Relaxed structures from a DFT study of the I2 stacking fault on (0001) in a random wurtzite Ga0.833Sc0.167N alloy

They can include metastable forms and reference structures, such as a clean host or a free molecule. Learned potentials proposed many of the starting structures, and made any amorphous part.

The alloy (Ga60N72Sc12), relaxed in r2SCAN:
144
Lattice="9.7244 -5.6144 0 0 11.2287 0 0 1.8715 15.6709" pbc="T T T"
Sc 6.477 -1.938 0.226
Ga 1.57 0.925 0.347
Sc 4.825 0.929 0.271
Ga 8.194 0.979 0.298
Ga 0.061 3.75 0.299
Ga 3.216 3.777 0.338
Ga 6.508 3.789 0.287
Ga 4.839 6.514 0.294
Ga 8.092 6.508 0.324
Ga 1.637 6.562 0.304
Ga 3.192 9.319 0.285
Ga 0.009 9.364 0.308
N 0.117 3.696 2.235
N 6.503 3.873 2.24
N 3.208 9.322 2.25
N 6.404 -1.918 2.302
N 1.602 0.897 2.32
N 4.809 0.87 2.326
N 8.202 0.989 2.25
N 3.273 3.756 2.317
N 9.723 3.759 2.267
N 1.644 6.559 2.265
N 4.842 6.567 2.253
N 8.09 6.571 2.28
Ga 9.717 -3.745 2.883
Ga 4.802 -0.988 2.922
Sc 8.137 -0.958 2.933
Ga 3.227 1.851 2.889
Sc 6.491 1.921 2.943
Ga 1.638 4.699 2.897
Ga 4.895 4.735 2.892
Ga 8.128 4.72 2.913
Ga 0.052 7.517 2.907
Ga 3.243 7.479 2.911
Ga 6.451 7.464 2.921
Ga 1.621 10.246 2.906
N 9.624 -3.677 4.83
N 3.302 1.826 4.825
N 1.524 4.74 4.838
N 4.98 4.759 4.838
N 1.626 10.153 4.848
N 4.825 -0.977 4.877
N 8.149 4.705 4.88
N 0.001 7.494 4.871
N 3.249 7.453 4.876
N 6.463 7.495 4.881
N 8.064 -0.917 5.038
N 6.486 1.896 5.061
Ga 6.424 -1.885 5.525
Ga 9.716 -1.862 5.529
Sc 1.59 0.894 5.48
Ga 4.837 0.876 5.516
Sc 3.268 3.775 5.466
Ga 6.527 3.829 5.542
Ga 1.609 6.564 5.51
Ga 4.875 6.57 5.529
Ga 8.075 6.585 5.507
Ga 0.003 9.334 5.52
Ga 3.231 9.302 5.533
Ga 8.143 0.966 5.56
N 6.352 -1.91 7.462
N 4.723 0.843 7.458
N 8.222 1.005 7.494
N 0.132 3.675 7.471
N 3.271 3.716 7.549
N 6.495 3.914 7.488
N 1.659 6.526 7.472
N 4.839 6.547 7.494
N 8.102 6.605 7.47
N 3.192 9.321 7.497
N 0.014 9.373 7.481
N 1.6 0.905 7.566
Sc 6.436 1.9 8.006
Ga 4.787 -0.975 8.14
Sc 8.12 -0.966 8.063
Ga 0.011 1.853 8.142
Ga 1.665 4.664 8.142
Ga 8.144 4.744 8.101
Ga 0.087 7.506 8.12
Ga 3.24 7.476 8.125
Ga 6.446 7.492 8.101
Ga 3.205 1.844 8.16
Ga 4.843 4.702 8.154
Ga 1.616 10.279 8.156
N 6.464 7.596 10.048
N 9.709 -3.733 10.1
N 4.844 -0.931 10.118
N 3.225 1.847 10.125
N 6.412 1.817 10.108
N 4.782 4.628 10.114
N 1.619 4.662 10.114
N 8.187 4.732 10.051
N 0.13 7.447 10.065
N 3.262 7.491 10.085
N 1.636 10.286 10.119
N 8.119 -0.915 10.176
Ga 8.087 -2.796 10.728
Ga 1.61 2.782 10.713
Sc 8.142 2.783 10.741
Ga 0.033 5.624 10.744
Ga 3.214 5.636 10.729
Ga 1.668 8.424 10.749
Ga 4.848 8.447 10.731
Ga 0.038 11.249 10.745
Ga 3.235 -0.007 10.75
Ga 6.472 -0.022 10.776
Ga 4.841 2.767 10.758
Sc 6.474 5.651 10.753
N 8 -2.899 12.674
N 3.236 -0.019 12.71
N 1.594 2.712 12.659
N 4.956 2.756 12.748
N 9.717 5.606 12.719
N 0.024 5.724 12.704
N 3.227 5.736 12.682
N 4.834 8.421 12.701
N 1.628 8.47 12.714
N 6.51 -0.035 12.776
N 8.133 2.834 12.821
N 6.46 5.598 12.835
Ga 6.45 -1.941 13.338
Sc 9.669 -1.877 13.347
Ga 4.857 0.888 13.332
Sc 3.226 3.764 13.329
Ga 1.616 0.901 13.356
Ga 8.134 0.972 13.389
Ga 6.525 3.738 13.425
Ga 8.095 6.518 13.383
Ga 1.628 6.629 13.358
Ga 4.844 6.577 13.384
Ga 0.029 9.379 13.386
Ga 3.243 9.36 13.358
N 1.604 0.942 15.331
N 4.757 0.86 15.267
N 4.839 6.526 15.346
N 8.14 6.545 15.338
N 1.641 6.586 15.33
N 6.473 9.188 15.286
N 3.242 9.335 15.32
N 0.064 9.394 15.339
N 9.689 -1.878 15.419
N 8.205 0.988 15.352
N 3.108 3.812 15.392
N 6.578 3.788 15.385

The alloy (Ga60N72Sc12), relaxed in r2SCAN:
144
Lattice="9.7244 -5.6144 0 0 11.2287 0 1.6207 -0.9357 15.668" pbc="T T T"
Sc 6.48 -1.939 0.234
Ga 1.572 0.924 0.347
Sc 4.824 0.925 0.269
Ga 8.192 0.977 0.301
Ga 9.733 3.75 0.309
Ga 0.059 3.751 0.305
Ga 3.215 3.776 0.337
Ga 6.509 3.79 0.286
Ga 4.839 6.514 0.292
Ga 8.094 6.508 0.325
Ga 1.636 6.561 0.306
Ga 3.194 9.317 0.287
N 9.838 -1.916 2.242
N 6.504 3.874 2.239
N 8.091 -4.656 2.28
N 6.408 -1.916 2.31
N 1.602 0.897 2.32
N 4.808 0.867 2.324
N 8.202 0.983 2.255
N 3.271 3.756 2.318
N 9.722 3.759 2.268
N 1.643 6.56 2.267
N 4.841 6.569 2.251
N 3.208 9.321 2.252
Ga 9.717 -3.745 2.884
Ga 4.802 -0.99 2.925
Ga 3.227 1.849 2.889
Sc 6.489 1.92 2.939
Ga 9.774 1.902 2.909
Ga 1.637 4.7 2.9
Ga 4.895 4.737 2.889
Ga 8.127 4.723 2.912
Ga 3.243 7.478 2.912
Ga 6.452 7.462 2.921
Ga 1.62 10.246 2.907
Sc 8.137 -0.96 2.953
N 9.626 -3.677 4.831
N 3.303 1.823 4.825
N 1.525 4.743 4.843
N 4.981 4.762 4.833
N 1.623 10.154 4.849
N 4.823 -0.981 4.881
N 9.721 1.882 4.875
N 8.146 4.712 4.877
N 3.248 7.452 4.877
N 6.463 7.489 4.878
N 8.061 -0.924 5.067
N 6.484 1.894 5.054
Ga 8.077 -4.638 5.513
Ga 6.414 -1.901 5.531
Ga 9.724 -1.865 5.535
Sc 1.591 0.896 5.484
Ga 4.838 0.873 5.517
Ga 9.72 3.727 5.518
Sc 3.276 3.774 5.459
Ga 6.528 3.827 5.533
Ga 1.606 6.569 5.515
Ga 4.876 6.572 5.533
Ga 3.226 9.298 5.534
Ga 8.139 0.969 5.566
N 8.11 -4.606 7.479
N 6.331 -1.945 7.468
N 9.875 -1.937 7.478
N 4.727 0.833 7.46
N 8.214 1.006 7.502
N 3.311 3.713 7.539
N 9.72 3.778 7.478
N 6.501 3.911 7.472
N 1.65 6.537 7.477
N 4.84 6.557 7.497
N 3.179 9.316 7.496
N 1.603 0.912 7.57
Sc 8.1 -0.989 8.014
Sc 6.431 1.902 8.014
Ga 4.78 -0.99 8.132
Ga 9.795 1.916 8.118
Ga 1.702 4.662 8.119
Ga 4.873 4.72 8.147
Ga 8.121 4.764 8.1
Ga 3.235 7.475 8.136
Ga 6.451 7.471 8.142
Ga 1.606 10.281 8.145
Ga 9.748 -3.749 8.164
Ga 3.212 1.845 8.161
N 8.094 4.801 10.046
N 6.473 -3.737 10.116
N 9.735 -3.72 10.136
N 4.835 -0.965 10.102
N 8.035 -1 10.111
N 3.24 1.848 10.13
N 6.394 1.818 10.118
N 9.809 1.926 10.064
N 1.738 4.639 10.067
N 4.888 4.696 10.102
N 3.256 7.483 10.103
N 1.612 10.291 10.102
Ga 9.719 -5.601 10.717
Ga 3.231 -0.03 10.717
Ga 6.458 -0.043 10.744
Sc 9.755 -0.023 10.749
Ga 1.652 2.816 10.737
Ga 4.833 2.832 10.734
Sc 8.087 2.846 10.75
Ga 3.281 5.621 10.743
Ga 6.478 5.644 10.738
Ga 4.857 8.413 10.74
Ga 8.094 -2.832 10.776
Ga 1.66 8.439 10.751
N 3.221 -0.098 12.662
N 6.576 -0.059 12.743
N 1.636 2.914 12.697
N 4.843 2.934 12.687
N 9.628 5.532 12.666
N 6.459 5.617 12.705
N 3.243 5.665 12.71
N 1.616 8.414 12.722
N 4.858 8.4 12.702
N 8.136 -2.846 12.77
N 9.752 0.027 12.827
N 8.082 2.794 12.833
Ga 6.48 -1.923 13.327
Sc 1.573 0.93 13.349
Sc 4.852 0.959 13.323
Ga 8.077 6.481 13.339
Ga 9.754 -1.835 13.39
Ga 8.142 0.933 13.422
Ga 9.717 3.715 13.377
Ga 3.242 3.823 13.355
Ga 6.464 3.771 13.383
Ga 1.647 6.573 13.388
Ga 4.862 6.552 13.353
Ga 3.242 9.32 13.356
N 6.381 -1.953 15.263
N 6.459 3.719 15.346
N 9.761 3.739 15.334
N 3.258 3.779 15.328
N 8.096 6.381 15.285
N 4.861 6.527 15.317
N 1.683 6.586 15.341
N 3.227 9.362 15.331
N 11.312 -4.685 15.42
N 9.825 -1.821 15.351
N 4.73 1.003 15.388
N 8.197 0.98 15.384

The alloy (Ga60N72Sc12), relaxed in r2SCAN:
144
Lattice="9.7244 -5.6144 0 0 11.2287 0 -1.6207 -0.9357 15.6661" pbc="T T T"
Sc 6.481 -1.939 0.238
Sc 4.826 0.925 0.276
Ga 8.194 0.978 0.301
Ga 0.061 3.751 0.305
Ga 3.215 3.776 0.338
Ga 6.509 3.791 0.288
Ga 4.841 6.516 0.294
Ga 8.093 6.508 0.324
Ga 1.636 6.561 0.302
Ga 3.195 9.319 0.289
Ga 0.009 9.365 0.306
Ga 1.575 0.924 0.352
N 0.117 3.698 2.243
N 6.503 3.875 2.242
N 8.089 -4.657 2.278
N 3.211 -1.905 2.254
N 6.407 -1.916 2.313
N 1.606 0.897 2.326
N 4.81 0.868 2.332
N 8.203 0.985 2.256
N 3.272 3.755 2.317
N 1.644 6.559 2.262
N 4.843 6.571 2.253
N -0.002 9.374 2.264
Ga 6.454 -3.765 2.925
Ga 1.619 -0.984 2.907
Ga 4.804 -0.988 2.933
Sc 8.138 -0.96 2.948
Ga -0.009 1.868 2.882
Ga 3.23 1.852 2.897
Sc 6.491 1.922 2.945
Ga 1.641 4.701 2.9
Ga 4.892 4.738 2.891
Ga 8.13 4.722 2.912
Ga 0.054 7.519 2.905
Ga 3.242 7.478 2.909
N 1.619 -1.08 4.848
N 3.308 1.828 4.835
N -0.104 1.93 4.827
N 1.532 4.745 4.843
N 4.972 4.766 4.835
N 6.467 -3.737 4.883
N 4.826 -0.979 4.892
N 8.151 4.709 4.877
N 0.003 7.498 4.868
N 3.243 7.452 4.873
N 8.067 -0.929 5.059
N 6.486 1.897 5.063
Ga 8.075 -4.646 5.522
Ga 3.222 -1.932 5.529
Ga 6.421 -1.898 5.542
Sc 1.589 0.891 5.472
Ga 4.841 0.876 5.533
Ga 8.149 0.966 5.547
Ga 0.009 3.74 5.52
Sc 3.272 3.775 5.483
Ga 6.525 3.839 5.525
Ga 1.604 6.571 5.523
Ga 4.872 6.581 5.525
Ga -0.004 9.334 5.53
N 8.105 -4.627 7.494
N 3.173 -1.917 7.483
N 6.352 -1.929 7.487
N 4.74 0.845 7.486
N 8.233 0.999 7.47
N 0.172 3.65 7.454
N 6.49 3.938 7.457
N 1.643 6.541 7.493
N 4.835 6.581 7.483
N -0.006 9.375 7.497
N 1.594 0.888 7.551
N 3.292 3.718 7.57
Sc 8.155 -0.984 7.995
Sc 6.475 1.93 7.978
Ga 6.451 -3.752 8.142
Ga 4.768 -0.997 8.127
Ga 1.676 4.67 8.138
Ga 4.862 4.748 8.132
Ga 8.119 4.737 8.12
Ga 0.056 7.515 8.147
Ga 3.232 7.481 8.142
Ga 1.608 -0.96 8.151
Ga 0.023 1.845 8.154
Ga 3.19 1.828 8.159
N 6.493 -3.724 10.117
N 1.6 -0.971 10.115
N 4.773 -1.004 10.085
N 8.208 -0.976 10.083
N 3.146 1.803 10.12
N -0.011 1.853 10.122
N 6.537 1.929 10.069
N 1.637 4.693 10.095
N 8.1 4.696 10.082
N 4.851 4.806 10.071
N 0.019 7.494 10.109
N 3.228 7.492 10.116
Ga 8.126 -2.798 10.741
Ga -0.005 -0.027 10.714
Sc 6.5 -0.019 10.744
Ga 1.586 2.83 10.727
Ga 8.131 2.832 10.731
Ga 0.03 5.623 10.739
Ga 3.226 5.645 10.74
Ga 6.479 5.632 10.716
Ga 4.851 -2.837 10.762
Ga 3.212 -0.05 10.753
Sc 4.831 2.849 10.758
Ga 1.618 8.412 10.753
N 8.12 -2.71 12.703
N -0.013 -0.098 12.658
N 3.343 -0.059 12.741
N 8.1 2.804 12.71
N 1.605 2.931 12.681
N 6.391 5.534 12.665
N 3.215 5.618 12.706
N 0.005 5.666 12.709
N 1.621 8.401 12.71
N 4.899 -2.843 12.759
N 6.509 0.024 12.825
N 4.836 2.795 12.84
Ga 3.244 -1.923 13.329
Sc 1.616 0.957 13.324
Ga 0.002 3.822 13.349
Ga 4.837 6.483 13.333
Sc 8.061 -4.69 13.353
Ga 6.516 -1.837 13.39
Ga 4.905 0.934 13.425
Ga 8.13 0.96 13.378
Ga 6.476 3.715 13.373
Ga 3.221 3.774 13.386
Ga 1.621 6.552 13.357
Ga 0.001 9.32 13.353
N 3.143 -1.951 15.264
N 3.217 3.72 15.347
N 6.52 3.74 15.331
N 0.018 3.778 15.323
N 4.855 6.383 15.281
N 1.62 6.528 15.319
N -1.559 6.587 15.334
N -0.014 9.363 15.329
N 8.072 -4.686 15.424
N 6.584 -1.821 15.352
N 1.492 1.002 15.388
N 4.956 0.98 15.386

The alloy (Ga60N72Sc12), relaxed in r2SCAN:
144
Lattice="9.7244 -5.6144 0 0 11.2287 0 1.6207 0.9357 15.6592" pbc="T T T"
Sc 6.477 -1.919 0.273
Sc 4.845 0.936 0.304
Ga 8.184 0.979 0.308
Ga 9.722 3.747 0.297
Ga 0.056 3.754 0.307
Ga 3.227 3.775 0.335
Ga 6.513 3.789 0.3
Ga 4.844 6.521 0.292
Ga 8.088 6.515 0.313
Ga 1.631 6.56 0.296
Ga 3.193 9.324 0.287
Ga 1.573 0.922 0.354
N 9.835 -1.913 2.245
N 6.413 -1.911 2.339
N 1.605 0.897 2.326
N 8.191 0.986 2.264
N 3.275 3.759 2.317
N 9.718 3.757 2.263
N 6.504 3.867 2.253
N 1.638 6.561 2.26
N 4.844 6.568 2.255
N 8.089 6.568 2.273
N 3.212 9.325 2.254
N 4.823 0.876 2.356
Ga 9.715 -3.746 2.878
Ga 4.8 -0.987 2.939
Ga 3.228 1.855 2.895
Ga 9.772 1.902 2.909
Ga 1.64 4.702 2.895
Ga 4.896 4.736 2.899
Ga 8.127 4.722 2.916
Ga 3.241 7.478 2.904
Ga 6.455 7.459 2.926
Ga 1.618 10.244 2.902
Sc 8.143 -0.954 2.973
Sc 6.497 1.927 2.989
N 9.623 -3.682 4.823
N 3.301 1.83 4.832
N 1.526 4.745 4.837
N 4.98 4.757 4.848
N 1.623 10.152 4.842
N 4.822 -0.981 4.89
N 9.72 1.878 4.878
N 8.147 4.707 4.886
N 3.244 7.45 4.868
N 6.467 7.486 4.88
N 8.063 -0.921 5.087
N 6.488 1.899 5.115
Ga 6.412 -1.906 5.537
Ga 9.731 -1.874 5.526
Sc 1.588 0.892 5.481
Ga 4.827 0.87 5.53
Ga 9.728 3.722 5.52
Sc 3.267 3.778 5.478
Ga 1.607 6.568 5.518
Ga 4.871 6.576 5.525
Ga 8.08 6.588 5.518
Ga 3.222 9.293 5.53
Ga 8.152 0.967 5.596
Ga 6.53 3.843 5.569
N 6.329 -1.958 7.471
N 9.882 -1.959 7.458
N 4.709 0.828 7.468
N 8.232 0.998 7.541
N 9.744 3.769 7.474
N 6.503 3.936 7.526
N 1.651 6.539 7.481
N 4.832 6.564 7.479
N 8.117 6.612 7.483
N 3.181 9.307 7.485
N 1.604 0.902 7.564
N 3.273 3.726 7.561
Sc 8.114 -1.015 7.99
Sc 6.428 1.899 7.97
Ga 4.776 -1.001 8.128
Ga 9.813 1.923 8.141
Ga 1.654 4.678 8.14
Ga 4.834 4.742 8.144
Ga 8.174 4.756 8.115
Ga 3.238 7.475 8.141
Ga 6.448 7.451 8.135
Ga 9.755 -3.759 8.164
Ga 3.199 1.85 8.164
Ga 1.627 10.277 8.15
N 9.752 -3.732 10.128
N 8.075 -1.063 10.066
N 4.844 -0.981 10.085
N 6.384 1.838 10.054
N 3.219 1.882 10.125
N 9.835 1.944 10.084
N 1.573 4.705 10.097
N 4.758 4.759 10.081
N 8.255 4.753 10.055
N 6.48 7.438 10.099
N 3.254 7.494 10.106
N 1.675 10.294 10.103
Ga 6.459 -1.924 10.712
Ga 9.7 -1.872 10.734
Ga 1.629 0.912 10.731
Ga 4.816 0.885 10.706
Sc 8.112 0.911 10.685
Ga 3.196 3.779 10.694
Sc 6.505 3.804 10.664
Ga 9.799 3.777 10.741
Ga 1.652 6.567 10.743
Ga 8.139 6.572 10.734
Ga 4.846 6.572 10.755
Ga 3.249 9.341 10.751
N 3.214 3.848 12.645
N 6.461 -1.911 12.682
N 9.612 -1.801 12.697
N 1.625 0.832 12.685
N 4.836 0.827 12.662
N 9.754 3.731 12.707
N 8.123 6.545 12.697
N 1.621 6.569 12.711
N 4.881 6.557 12.72
N 3.249 9.315 12.715
N 8.083 0.954 12.798
N 6.581 3.791 12.753
Ga 8.066 -2.829 13.317
Ga 3.234 -0.062 13.343
Ga 6.455 -0.05 13.311
Sc 1.573 2.807 13.34
Sc 4.853 2.813 13.328
Ga 9.727 5.584 13.34
Ga 3.247 5.66 13.343
Ga 9.723 0.043 13.367
Ga 8.155 2.827 13.383
Ga 6.508 5.636 13.366
Ga 1.634 8.422 13.351
Ga 4.862 8.41 13.351
N 6.381 -0.065 15.258
N 3.219 0.001 15.323
N 9.822 0.054 15.338
N 3.264 5.641 15.317
N 6.476 5.599 15.335
N 9.747 5.615 15.308
N 8.092 8.289 15.275
N 1.669 8.449 15.314
N 4.859 8.401 15.315
N 11.317 -2.81 15.419
N 4.746 2.861 15.403
N 8.208 2.866 15.353

The alloy (Ga60N72Sc12), relaxed in r2SCAN:
144
Lattice="9.7244 -5.6144 0 0 11.2287 0 -1.6207 0.9357 15.6629" pbc="T T T"
Sc 6.473 -1.924 0.279
Ga 1.573 0.927 0.347
Sc 4.837 0.93 0.309
Ga 8.179 0.978 0.3
Ga 0.05 3.759 0.302
Ga 3.229 3.771 0.335
Ga 6.512 3.78 0.292
Ga 4.846 6.512 0.285
Ga 8.089 6.518 0.319
Ga 1.634 6.559 0.304
Ga 3.196 9.323 0.281
Ga 0 9.365 0.305
N 0.106 3.703 2.242
N 6.503 3.864 2.246
N 4.844 6.566 2.249
N 3.213 9.325 2.249
N 8.088 -4.658 2.277
N 6.412 -1.911 2.345
N 1.604 0.899 2.321
N 8.187 0.986 2.259
N 3.275 3.757 2.316
N 1.639 6.56 2.265
N -0.006 9.373 2.268
N 4.821 0.874 2.36
Ga 4.799 -0.989 2.942
Ga -0.01 1.87 2.879
Ga 3.226 1.854 2.895
Ga 1.639 4.7 2.893
Ga 4.896 4.734 2.895
Ga 8.126 4.722 2.914
Ga 0.045 7.515 2.907
Ga 3.242 7.478 2.904
Ga 6.454 7.458 2.927
Ga 1.62 10.246 2.901
Sc 8.141 -0.953 2.977
Sc 6.495 1.926 2.988
N 3.299 1.829 4.83
N -0.101 1.933 4.826
N 1.526 4.743 4.836
N 4.981 4.758 4.843
N 1.624 10.152 4.842
N 4.821 -0.981 4.892
N 8.147 4.708 4.883
N -0.005 7.491 4.877
N 3.246 7.451 4.868
N 6.466 7.487 4.882
N 8.063 -0.923 5.094
N 6.489 1.897 5.113
Ga 8.078 -4.642 5.519
Ga 6.41 -1.905 5.541
Sc 1.589 0.892 5.484
Ga 4.825 0.871 5.528
Ga 0.009 3.741 5.53
Sc 3.268 3.776 5.473
Ga 1.608 6.567 5.515
Ga 4.873 6.575 5.525
Ga 0.003 9.336 5.516
Ga 3.222 9.294 5.533
Ga 8.152 0.967 5.599
Ga 6.529 3.842 5.563
N 8.113 -4.619 7.485
N 6.322 -1.951 7.478
N 4.707 0.834 7.464
N 8.234 0.998 7.546
N 0.165 3.657 7.464
N 6.501 3.934 7.514
N 1.655 6.536 7.478
N 4.835 6.565 7.479
N 3.18 9.31 7.488
N 0.017 9.381 7.47
N 1.605 0.903 7.566
N 3.281 3.722 7.554
Sc 8.115 -1.016 7.987
Sc 6.427 1.9 7.967
Ga 4.77 -0.987 8.133
Ga 1.671 4.675 8.142
Ga 4.838 4.74 8.139
Ga 8.166 4.748 8.114
Ga 0.095 7.535 8.139
Ga 3.24 7.476 8.136
Ga 6.447 7.458 8.141
Ga 1.62 10.276 8.148
Ga 0.027 1.853 8.16
Ga 3.201 1.851 8.17
N 6.381 1.831 10.048
N 8.079 -1.068 10.064
N 1.659 -0.936 10.099
N 4.826 -0.949 10.094
N 0.016 1.877 10.12
N 3.216 1.88 10.134
N 1.611 4.696 10.101
N 8.234 4.731 10.053
N 4.767 4.759 10.072
N 3.259 7.496 10.099
N 6.479 7.457 10.109
N 0.123 7.55 10.081
Ga 8.132 -4.676 10.725
Ga 6.436 -1.889 10.713
Ga 1.615 0.911 10.722
Ga 4.816 0.916 10.744
Sc 8.117 0.91 10.666
Ga 0 3.746 10.706
Ga 3.234 3.765 10.722
Sc 6.483 3.782 10.687
Ga 1.665 6.561 10.745
Ga 4.848 6.571 10.745
Ga 3.237 9.343 10.737
Ga 0.065 9.382 10.744
N 6.359 -1.805 12.682
N 1.597 0.837 12.673
N 4.834 0.947 12.729
N 3.347 3.793 12.689
N -0.018 3.851 12.653
N 4.882 6.545 12.706
N 8.108 6.457 12.681
N 1.648 6.554 12.714
N 0.012 9.324 12.714
N 3.224 9.321 12.695
N 8.102 0.958 12.768
N 6.516 3.732 12.776
Sc 8.054 -2.795 13.337
Ga 3.214 -0.048 13.306
Sc 1.624 2.822 13.319
Ga 3.27 5.626 13.35
Ga 1.623 8.407 13.349
Ga 4.827 8.398 13.326
Ga -0.007 11.176 13.345
Ga 6.471 0.041 13.355
Ga 4.907 2.821 13.364
Ga 8.124 2.81 13.381
Ga 6.489 5.591 13.361
Ga 0.01 5.665 13.358
N 3.146 -0.065 15.253
N 6.562 0.052 15.334
N 4.948 2.853 15.341
N 0.026 5.641 15.33
N 3.235 5.587 15.323
N 6.508 5.619 15.323
N 4.852 8.285 15.281
N 1.62 8.398 15.314
N -1.566 8.453 15.341
N -0.021 11.233 15.326
N 8.073 -2.806 15.417
N 1.507 2.863 15.395

The alloy (Ga60N72Sc12), relaxed in r2SCAN:
144
Lattice="9.7244 -5.6144 0 0 11.2287 0 0 -1.8715 15.6619" pbc="T T T"
Sc 6.479 -1.914 0.278
Ga 1.572 0.924 0.349
Sc 4.837 0.936 0.311
Ga 8.179 0.983 0.297
Ga 0.049 3.758 0.298
Ga 3.223 3.772 0.334
Ga 6.512 3.781 0.293
Ga 4.846 6.512 0.288
Ga 8.088 6.515 0.322
Ga 1.634 6.559 0.3
Ga 3.2 9.323 0.282
Ga 0.004 9.359 0.305
N 0.106 3.701 2.238
N 6.503 3.86 2.248
N 8.088 -4.661 2.28
N 3.214 -1.904 2.251
N 6.413 -1.91 2.343
N 1.605 0.897 2.323
N 8.187 0.989 2.257
N 3.273 3.756 2.317
N 9.721 3.756 2.268
N 1.639 6.56 2.263
N 4.844 6.564 2.252
N 4.823 0.876 2.363
Ga 6.454 -3.77 2.926
Ga 9.715 -3.745 2.878
Ga 1.62 -0.985 2.904
Ga 4.8 -0.989 2.942
Ga 3.225 1.854 2.897
Ga 1.637 4.699 2.891
Ga 4.896 4.732 2.894
Ga 8.127 4.719 2.914
Ga 0.046 7.515 2.908
Ga 3.242 7.478 2.904
Sc 8.143 -0.951 2.97
Sc 6.496 1.926 2.996
N 9.623 -3.681 4.825
N 1.624 -1.077 4.846
N 3.3 1.828 4.833
N 1.523 4.742 4.832
N 4.981 4.756 4.843
N 6.464 -3.741 4.881
N 4.82 -0.983 4.892
N 9.72 1.878 4.878
N 8.147 4.707 4.885
N 3.245 7.452 4.87
N 8.062 -0.924 5.081
N 6.49 1.898 5.125
Ga 8.077 -4.642 5.517
Ga 3.222 -1.933 5.537
Ga 6.412 -1.903 5.539
Sc 1.587 0.893 5.485
Ga 4.824 0.867 5.529
Ga 0.005 3.743 5.527
Sc 3.266 3.778 5.472
Ga 1.608 6.564 5.513
Ga 4.871 6.574 5.523
Ga 0.002 9.338 5.522
Ga 8.156 0.96 5.596
Ga 6.53 3.848 5.569
N 8.108 -4.616 7.483
N 3.18 -1.916 7.497
N 6.327 -1.947 7.475
N 4.709 0.827 7.466
N 8.242 0.985 7.54
N 0.159 3.661 7.458
N 6.501 3.941 7.524
N 1.655 6.529 7.474
N 4.83 6.56 7.476
N 0.015 9.387 7.48
N 1.603 0.908 7.568
N 3.275 3.724 7.552
Sc 6.437 1.899 7.941
Sc 8.118 -1.022 8.011
Ga 6.438 -3.769 8.13
Ga 4.777 -0.991 8.143
Ga 1.663 4.67 8.15
Ga 4.83 4.738 8.147
Ga 8.165 4.759 8.128
Ga 0.098 7.532 8.129
Ga 3.235 7.472 8.129
Ga 1.621 -0.943 8.158
Ga 0.02 1.858 8.153
Ga 3.207 1.853 8.16
N 6.409 1.834 10.014
N 6.452 -3.766 10.091
N 8.096 -1.076 10.094
N 4.844 -0.958 10.112
N 1.662 -0.912 10.118
N 0.002 1.884 10.106
N 3.238 1.88 10.118
N 1.598 4.685 10.114
N 4.75 4.75 10.085
N 8.233 4.758 10.078
N 0.131 7.549 10.063
N 3.248 7.488 10.086
Ga 8.098 -4.628 10.727
Ga 3.236 -1.899 10.727
Ga 6.46 -1.905 10.741
Ga 4.855 0.924 10.717
Sc 8.132 0.909 10.662
Ga 1.616 0.963 10.707
Ga 3.213 3.75 10.738
Sc 6.482 3.779 10.668
Ga 1.661 6.552 10.743
Ga 4.833 6.567 10.74
Ga 0.067 9.373 10.729
Ga 0.005 3.723 10.753
N 7.984 -4.602 12.688
N 3.22 -1.973 12.674
N 6.454 -1.859 12.725
N 1.59 1.039 12.654
N 4.961 0.978 12.688
N 3.26 3.744 12.711
N 0.002 3.762 12.718
N 1.636 6.51 12.711
N 4.847 6.52 12.699
N 0.011 9.26 12.685
N 8.137 0.921 12.762
N 6.507 3.733 12.758
Sc 9.671 -5.608 13.342
Ga 4.839 -2.85 13.312
Ga 8.094 -2.758 13.345
Sc 3.236 0.013 13.319
Ga 1.627 2.854 13.347
Ga 3.246 5.596 13.348
Ga 6.449 5.594 13.339
Ga 1.618 8.362 13.346
Ga 6.527 0.016 13.359
Ga 4.887 2.815 13.355
Ga 8.115 2.774 13.367
Ga 0.021 5.614 13.365
N 4.768 -2.866 15.257
N 8.191 -2.746 15.321
N 6.569 0.048 15.336
N 1.641 2.835 15.321
N 4.85 2.778 15.329
N 8.134 2.807 15.332
N 6.473 5.488 15.295
N 0.056 5.641 15.326
N 3.243 5.591 15.314
N 1.603 8.423 15.326
N 9.693 -5.616 15.42
N 3.124 0.056 15.394
